Relaxed structures: Pna21 ZnGeN2(010) on Pna21 CdP2(110)

2 cells of ZnGeN2(010) on 1 of CdP2(110), with [001] along [001]; the film is strained by +3.8% and −0.2% in the plane and −1.2% along its normal. The learned potential PET-MAD placed the film on the substrate, for up to three pairs of terminations. DFT then relaxed up to 6 Å on each side of the interface, with the rest of the substrate held and the rest of the film rigid, and the same atoms of each slab alone.

The interface (16 Cd, 24 Ge, 48 N, 32 P and 24 Zn atoms), relaxed in r2SCAN+rVV10:
144
Lattice="5.1701 0 0 0 11.2949 0 0 0 50.4" pbc="T T F"
P 3.221 9.581 7.114
P 0.976 3.794 7.179
Cd 5.105 5.993 7.154
P 4.309 2.544 7.388
Cd 4.967 0.154 7.638
P 4.224 8.005 8.188
P 1.794 10.247 8.688
P 1.817 4.218 9.174
P 3.459 2.763 9.37
P 0.753 8.547 9.511
Cd 2.494 6.636 9.612
Cd 2.604 0.572 10.488
Cd 0.042 3.711 10.993
P 3.357 6.992 12.017
Cd 0.003 8.829 11.954
P 0.772 1.453 12.076
P 4.375 11.218 12.277
P 4.375 5.267 12.835
P 1.79 7.653 13.412
P 1.79 1.702 13.969
P 3.357 0.171 14.17
P 0.772 5.928 14.23
Cd 2.588 4.091 14.293
Cd 2.588 9.221 15.243
Cd 0.003 1.115 15.748
Cd 0.003 6.245 16.698
P 3.357 4.408 16.761
P 0.772 10.164 16.821
P 4.375 8.634 17.022
P 4.375 2.683 17.579
P 1.79 5.069 18.156
P 1.79 10.413 18.714
P 3.357 8.882 18.915
Cd 2.588 1.507 19.037
P 0.772 3.344 18.974
Cd 2.625 6.604 19.985
Cd 5.164 9.878 20.492
Cd 5.043 3.627 21.39
P 0.711 7.573 21.382
P 3.35 1.683 21.527
P 4.35 6.064 21.842
P 4.541 0.095 22.458
P 1.696 2.384 22.779
P 1.643 8.067 23.214
P 3.098 6.515 23.6
P 1.018 0.633 23.932
Cd 3.041 10.082 23.954
Cd 2.748 4.168 24.139
N 0.445 1.185 25.444
Ge 3.641 1.179 25.576
N 0.563 6.783 25.787
Ge 3.986 7.011 25.789
N 3.284 8.796 25.88
N 3.208 3.048 25.97
Zn 1.312 8.521 25.954
Zn 1.225 2.847 26.119
N 3.263 5.908 27.196
Zn 1.253 0.292 27.324
N 3.298 0.281 27.268
Ge 3.806 4.122 27.367
Zn 1.246 5.942 27.363
N 0.541 9.706 27.423
Ge 3.838 9.788 27.352
N 0.498 4.01 27.484
N 3.123 8.926 28.846
Zn 3.822 1.355 28.905
N 3.102 3.303 28.885
Zn 3.829 6.983 28.894
N 0.705 1.423 29.004
Ge 1.244 3.232 29.006
N 0.698 7.082 29.045
Ge 1.257 8.878 28.954
N 0.687 4.273 30.448
N 0.699 9.909 30.42
Ge 1.253 0.411 30.504
Zn 3.822 4.178 30.55
Ge 1.253 6.075 30.514
Zn 3.826 9.812 30.528
N 3.117 0.462 30.602
N 3.117 6.109 30.602
N 0.532 1.244 32.01
N 0.532 6.891 32.01
Ge 3.836 1.282 32.108
Zn 1.245 3.183 32.087
Ge 3.836 6.929 32.108
Zn 1.245 8.831 32.087
N 3.285 3.087 32.194
N 3.285 8.735 32.194
N 3.285 0.264 33.59
N 3.285 5.911 33.59
Zn 1.244 0.359 33.696
Ge 3.836 4.106 33.677
Zn 1.244 6.007 33.696
Ge 3.836 9.753 33.677
N 0.532 4.066 33.773
N 0.532 9.714 33.773
N 3.118 3.285 35.183
N 3.118 8.932 35.183
Zn 3.828 1.345 35.258
Ge 1.251 3.246 35.279
Zn 3.828 6.992 35.258
Ge 1.251 8.894 35.279
N 0.7 1.44 35.365
N 0.7 7.088 35.365
Ge 1.251 0.422 36.847
N 0.701 4.265 36.761
Ge 1.251 6.07 36.847
N 0.701 9.912 36.761
N 3.117 0.462 36.945
Zn 3.828 4.169 36.869
N 3.117 6.109 36.945
Zn 3.828 9.816 36.869
N 0.532 1.244 38.353
Zn 1.245 3.183 38.431
N 0.532 6.891 38.353
Zn 1.245 8.831 38.431
Ge 3.836 1.282 38.451
N 3.285 3.087 38.538
Ge 3.836 6.929 38.451
N 3.285 8.735 38.538
N 3.293 0.273 39.94
N 3.293 5.92 39.94
Zn 1.252 0.34 39.991
Ge 3.842 4.111 40.002
Zn 1.252 5.988 39.991
Ge 3.842 9.758 40.002
N 0.54 4.053 40.11
N 0.54 9.7 40.11
N 3.127 3.306 41.533
N 3.127 8.954 41.533
Ge 1.266 3.245 41.64
Ge 1.266 8.892 41.64
Zn 3.836 1.4 41.682
N 0.675 1.467 41.742
Zn 3.836 7.048 41.682
N 0.675 7.114 41.742
Ge 1.454 0.266 42.899
Ge 1.454 5.914 42.899
Zn 3.939 4.444 42.995
Zn 3.939 10.091 42.995
N 0.677 4.288 43.061
N 0.677 9.935 43.061
N 3.127 0.498 43.307
N 3.127 6.146 43.307

The strained slab of Pna21 ZnGeN2(010) alone (24 Ge, 48 N and 24 Zn atoms), relaxed in r2SCAN+rVV10:
96
Lattice="5.1701 0 0 0 11.2949 0 0 0 30.72" pbc="T T F"
N 0.539 1.195 6.535
N 0.539 6.843 6.535
Zn 1.334 2.913 6.832
N 3.251 3.048 6.793
Zn 1.334 8.56 6.832
N 3.251 8.696 6.793
Ge 4.03 1.419 6.929
Ge 4.03 7.067 6.929
N 3.254 0.226 8.111
Zn 1.241 0.289 8.149
Zn 1.241 5.936 8.149
N 3.254 5.873 8.111
Ge 3.837 4.093 8.204
Ge 3.837 9.741 8.204
N 0.528 4.038 8.319
N 0.528 9.686 8.319
N 3.114 3.286 9.741
N 3.114 8.933 9.741
Zn 3.821 1.349 9.837
Ge 1.247 3.226 9.838
Zn 3.822 6.996 9.837
Ge 1.247 8.873 9.838
N 0.695 1.42 9.901
N 0.695 7.067 9.901
N 0.691 4.252 11.309
N 0.691 9.9 11.309
Ge 1.238 0.406 11.38
Zn 3.821 4.155 11.414
Ge 1.238 6.054 11.38
Zn 3.821 9.803 11.414
N 3.107 0.447 11.483
N 3.107 6.094 11.483
N 0.522 1.229 12.891
N 0.522 6.876 12.891
Ge 3.826 1.266 12.989
Zn 1.234 3.168 12.969
Ge 3.826 6.914 12.989
Zn 1.234 8.816 12.969
N 3.275 3.072 13.075
N 3.275 8.72 13.075
N 3.275 0.248 14.472
N 3.275 5.896 14.472
Zn 1.234 0.344 14.578
Ge 3.825 4.091 14.558
Zn 1.234 5.992 14.578
Ge 3.825 9.738 14.558
N 0.521 4.051 14.654
N 0.521 9.699 14.654
Zn 3.817 1.329 16.139
N 3.107 3.269 16.064
Zn 3.817 6.977 16.139
N 3.107 8.917 16.064
N 0.69 1.425 16.246
Ge 1.24 3.231 16.16
N 0.69 7.073 16.246
Ge 1.24 8.879 16.16
N 0.69 4.249 17.643
N 0.69 9.897 17.643
Ge 1.24 0.407 17.729
Zn 3.817 4.154 17.75
Ge 1.24 6.055 17.729
Zn 3.817 9.801 17.75
N 3.107 0.447 17.826
N 3.107 6.094 17.826
N 0.522 1.229 19.235
N 0.522 6.876 19.235
Ge 3.826 1.266 19.332
Zn 1.234 3.168 19.312
Ge 3.826 6.914 19.332
Zn 1.234 8.816 19.312
N 3.275 3.072 19.419
N 3.275 8.72 19.419
N 3.283 0.258 20.821
N 3.283 5.905 20.821
Zn 1.242 0.325 20.872
Ge 3.831 4.096 20.884
Zn 1.242 5.973 20.872
Ge 3.831 9.743 20.884
N 0.529 4.038 20.991
N 0.529 9.685 20.991
N 3.117 3.291 22.414
N 3.117 8.938 22.414
Ge 1.255 3.23 22.521
Ge 1.255 8.877 22.521
Zn 3.826 1.385 22.563
N 0.665 1.452 22.623
Zn 3.826 7.032 22.563
N 0.665 7.099 22.623
Ge 1.444 0.251 23.78
Ge 1.444 5.898 23.78
N 0.667 4.273 23.942
Zn 3.928 4.429 23.876
N 0.667 9.92 23.942
Zn 3.928 10.076 23.876
N 3.116 0.483 24.188
N 3.116 6.13 24.188

The interface (16 Cd, 24 Ge, 48 N, 32 P and 24 Zn atoms), relaxed in r2SCAN+rVV10:
144
Lattice="5.1701 0 0 0 11.2949 0 0 0 50.4" pbc="T T F"
P 3.221 9.581 7.117
P 0.976 3.794 7.182
Cd 5.105 5.993 7.158
P 4.309 2.544 7.391
Cd 4.967 0.154 7.641
P 4.224 8.005 8.192
P 1.794 10.247 8.691
P 1.817 4.218 9.177
P 3.459 2.763 9.373
P 0.753 8.547 9.515
Cd 2.494 6.636 9.615
Cd 2.604 0.572 10.491
Cd 0.042 3.711 10.996
P 3.357 6.992 12.02
Cd 0.003 8.829 11.957
P 0.772 1.453 12.079
P 4.375 11.218 12.28
P 4.375 5.267 12.838
P 1.79 7.653 13.415
P 1.79 1.702 13.973
P 3.357 0.171 14.173
P 0.772 5.928 14.233
Cd 2.588 4.091 14.296
Cd 2.588 9.221 15.246
Cd 0.003 1.115 15.751
Cd 0.003 6.245 16.701
P 3.357 4.408 16.764
P 0.772 10.164 16.824
P 4.375 8.634 17.025
P 4.375 2.683 17.582
P 1.79 5.069 18.159
P 1.79 10.413 18.717
P 3.357 8.882 18.918
Cd 2.588 1.507 19.04
P 0.772 3.344 18.977
Cd 2.689 6.606 19.944
Cd 5.167 9.871 20.477
Cd 5.081 3.585 21.413
P 0.905 7.636 21.446
P 3.095 1.774 21.615
P 4.526 6.083 21.661
P 4.287 0.085 22.324
P 1.518 2.403 23.071
P 1.7 7.648 23.451
P 3.457 6.273 23.558
Cd 3.381 9.569 23.823
P 0.564 0.535 23.897
Cd 3.443 3.851 24.093
N 4.552 8.856 25.625
N 4.687 3.126 25.709
Ge 4.214 1.35 25.787
Ge 4.016 7.118 25.825
N 2.381 1.243 25.921
Zn 1.456 3.039 25.906
Zn 1.314 8.767 25.879
N 2.225 7.006 26.04
N 4.806 6.109 27.186
N 4.9 0.443 27.252
Zn 4.102 4.188 27.307
Zn 4.103 9.841 27.31
Ge 1.594 0.387 27.351
N 2.062 4.246 27.427
Ge 1.496 6.052 27.373
N 2.071 9.874 27.43
Zn 4.131 1.334 28.923
N 2.086 1.419 28.857
Ge 1.521 3.216 28.924
N 2.034 7.047 28.893
Zn 4.081 6.972 28.926
Ge 1.509 8.855 28.926
N 4.825 3.28 29.003
N 4.81 8.911 29
N 2.237 4.045 30.419
N 2.231 9.696 30.416
Zn 1.519 0.337 30.496
Ge 4.101 4.088 30.511
Zn 1.511 5.974 30.518
Ge 4.098 9.734 30.506
N 4.647 0.242 30.593
N 4.647 5.889 30.593
N 4.647 3.065 31.99
N 4.647 8.713 31.99
Ge 4.097 1.26 32.076
Zn 1.52 3.161 32.097
Ge 4.097 6.908 32.076
Zn 1.52 8.809 32.097
N 2.23 1.22 32.173
N 2.23 6.868 32.173
N 4.815 0.439 33.582
N 4.815 6.086 33.582
Ge 1.512 0.401 33.679
Zn 4.103 4.147 33.659
Ge 1.512 6.048 33.679
Zn 4.103 9.794 33.659
N 2.062 4.243 33.766
N 2.062 9.89 33.766
N 2.062 1.419 35.162
Ge 1.512 3.224 35.249
N 2.062 7.066 35.162
Ge 1.512 8.872 35.249
Zn 4.103 1.323 35.268
N 4.815 3.263 35.344
Zn 4.103 6.97 35.268
N 4.815 8.911 35.344
Zn 1.52 0.338 36.83
N 2.23 4.045 36.755
Zn 1.52 5.985 36.83
N 2.23 9.693 36.755
N 4.647 0.242 36.937
Ge 4.097 4.084 36.85
N 4.647 5.889 36.937
Ge 4.097 9.731 36.85
N 4.647 3.065 38.333
N 4.647 8.713 38.333
Ge 4.097 1.26 38.419
Zn 1.52 3.161 38.44
Ge 4.097 6.908 38.419
Zn 1.52 8.809 38.44
N 2.23 1.22 38.517
N 2.23 6.868 38.517
N 4.808 0.446 39.932
N 4.808 6.093 39.932
Ge 1.504 0.402 40.01
Zn 4.099 4.15 39.953
Ge 1.504 6.049 40.01
Zn 4.099 9.797 39.953
N 2.054 4.239 40.097
N 2.054 9.886 40.097
N 2.059 1.421 41.509
N 2.059 7.068 41.509
Ge 1.529 3.216 41.604
Ge 1.529 8.863 41.604
Zn 4.088 1.362 41.684
N 4.832 3.239 41.711
Zn 4.088 7.009 41.684
N 4.832 8.886 41.711
Ge 4.015 4.394 42.875
Ge 4.015 10.042 42.875
Zn 1.385 0.222 43.01
N 2.263 4.099 43.048
Zn 1.385 5.87 43.01
N 2.263 9.747 43.048
N 4.678 0.309 43.3
N 4.678 5.957 43.3

The strained slab of Pna21 ZnGeN2(010) alone (24 Ge, 48 N and 24 Zn atoms), relaxed in r2SCAN+rVV10:
96
Lattice="5.1701 0 0 0 11.2949 0 0 0 30.72" pbc="T T F"
N 4.674 3.148 6.523
N 4.674 8.795 6.523
N 2.263 1.286 6.785
Zn 1.386 3.065 6.812
N 2.264 6.934 6.785
Zn 1.386 8.712 6.812
Ge 4.016 1.577 6.938
Ge 4.016 7.225 6.938
N 4.832 0.426 8.123
Zn 4.095 4.192 8.139
N 4.832 6.074 8.123
Zn 4.095 9.839 8.139
Ge 1.529 0.402 8.222
Ge 1.529 6.049 8.222
N 2.069 4.255 8.322
N 2.069 9.903 8.322
N 2.058 1.422 9.734
N 2.058 7.069 9.735
Ge 1.509 3.229 9.812
Ge 1.508 8.877 9.812
Zn 4.104 1.33 9.859
N 4.812 3.275 9.893
Zn 4.104 6.978 9.859
N 4.812 8.922 9.893
N 2.232 4.053 11.312
N 2.232 9.7 11.312
Zn 1.521 0.343 11.387
Ge 4.098 4.087 11.398
Zn 1.521 5.991 11.387
Ge 4.098 9.735 11.398
N 4.648 0.245 11.488
N 4.648 5.893 11.488
N 4.648 3.069 12.885
N 4.648 8.716 12.885
Ge 4.098 1.264 12.971
Zn 1.521 3.165 12.992
Ge 4.098 6.911 12.971
Zn 1.521 8.812 12.992
N 2.231 1.224 13.068
N 2.231 6.871 13.068
N 4.816 0.442 14.477
N 4.816 6.09 14.477
Ge 1.513 0.404 14.574
Zn 4.104 4.15 14.554
Ge 1.513 6.052 14.574
Zn 4.104 9.798 14.554
N 2.063 4.246 14.661
N 2.063 9.893 14.661
N 2.063 1.422 16.057
Ge 1.513 3.228 16.144
N 2.063 7.07 16.057
Ge 1.513 8.875 16.144
Zn 4.104 1.326 16.163
N 4.816 3.267 16.239
Zn 4.104 6.974 16.163
N 4.816 8.914 16.239
N 2.231 4.049 17.65
N 2.231 9.696 17.65
Zn 1.521 0.341 17.725
Ge 4.098 4.087 17.745
Zn 1.521 5.989 17.725
Ge 4.098 9.735 17.745
N 4.648 0.245 17.831
N 4.648 5.893 17.831
N 4.648 3.069 19.228
N 4.648 8.716 19.228
Ge 4.098 1.264 19.314
Zn 1.521 3.165 19.335
Ge 4.098 6.911 19.314
Zn 1.521 8.812 19.335
N 2.231 1.224 19.412
N 2.231 6.871 19.412
N 4.809 0.449 20.827
Zn 4.1 4.153 20.848
N 4.809 6.097 20.827
Zn 4.1 9.801 20.848
Ge 1.505 0.405 20.905
Ge 1.505 6.052 20.905
N 2.055 4.242 20.992
N 2.055 9.89 20.992
N 2.06 1.424 22.404
N 2.06 7.072 22.404
Ge 1.53 3.219 22.499
Ge 1.53 8.866 22.499
Zn 4.088 1.365 22.579
N 4.833 3.242 22.605
Zn 4.088 7.013 22.579
N 4.833 8.89 22.605
Ge 4.016 4.398 23.77
Ge 4.016 10.045 23.77
Zn 1.386 0.226 23.905
N 2.264 4.103 23.943
Zn 1.386 5.873 23.905
N 2.264 9.75 23.943
N 4.679 0.312 24.195
N 4.679 5.96 24.195
